Relaxed structures: Fm-3m Pt(110) on Fm-3m Co2MnGa(110)

2 cells of Pt(110) on 1 of Co2MnGa(110), with [001] along [1-10]; the film is strained by +1.7% and +1.7% in the plane and −1.7% along its normal. The learned potential PET-MAD placed the film on the substrate, for up to three pairs of terminations. DFT then relaxed up to 6 Å on each side of the interface, with the rest of the substrate held and the rest of the film rigid, and the same atoms of each slab alone.

The interface (Co12Ga6Mn6Pt18), relaxed in r2SCAN+rVV10:
42
Lattice="4.0022 0 0 0 5.6599 0 0 0 35.84" pbc="T T F"
Ga 2.001 0 6.541
Co 0 1.415 6.541
Mn 2.001 2.83 6.541
Co 0 4.245 6.541
Mn 0 0 8.542
Co 2.001 1.415 8.542
Ga 0 2.83 8.542
Co 2.001 4.245 8.542
Ga 2.001 0 10.543
Co 0 1.415 10.543
Mn 2.001 2.83 10.543
Co 0 4.245 10.543
Mn 0.001 0.001 12.528
Ga 0.001 2.829 12.512
Co 2.002 1.411 12.568
Co 2.002 4.248 12.569
Co 0.001 1.417 14.509
Co 0.001 4.249 14.506
Ga 2.002 0 14.576
Mn 2.002 2.829 14.607
Ga 0.003 2.837 16.429
Mn 0.002 5.657 16.424
Co 2.004 1.443 16.849
Co 2.004 4.223 16.868
Pt 0.002 1.411 18.529
Pt 0.003 4.248 18.538
Pt 2.003 2.826 19.806
Pt 2.003 5.657 19.809
Pt 0.003 1.411 21.219
Pt 0.003 4.241 21.224
Pt 2.004 2.826 22.558
Pt 2.004 5.657 22.556
Pt 0.003 1.412 23.938
Pt 0.003 4.242 23.938
Pt 2.005 2.826 25.274
Pt 2.005 5.656 25.274
Pt 0.005 1.412 26.617
Pt 0.005 4.242 26.617
Pt 2.012 2.825 28.125
Pt 2.012 5.655 28.125
Pt 0.012 1.409 29.238
Pt 0.012 4.239 29.238

The strained slab of Fm-3m Pt(110) alone (Pt18), relaxed in r2SCAN+rVV10:
18
Lattice="4.0022 0 0 0 5.6599 0 0 0 24" pbc="T T F"
Pt 0.024 1.486 6.711
Pt 0.024 4.316 6.711
Pt 2.023 0.054 7.82
Pt 2.022 2.884 7.821
Pt 0.013 1.423 9.332
Pt 0.013 4.253 9.332
Pt 2.012 2.827 10.636
Pt 2.012 5.657 10.636
Pt 0.01 1.412 12.015
Pt 0.01 4.242 12.015
Pt 2.011 2.827 13.35
Pt 2.011 5.657 13.35
Pt 0.012 1.412 14.693
Pt 0.012 4.242 14.693
Pt 2.019 2.826 16.201
Pt 2.019 5.656 16.201
Pt 0.019 1.409 17.314
Pt 0.019 4.239 17.314
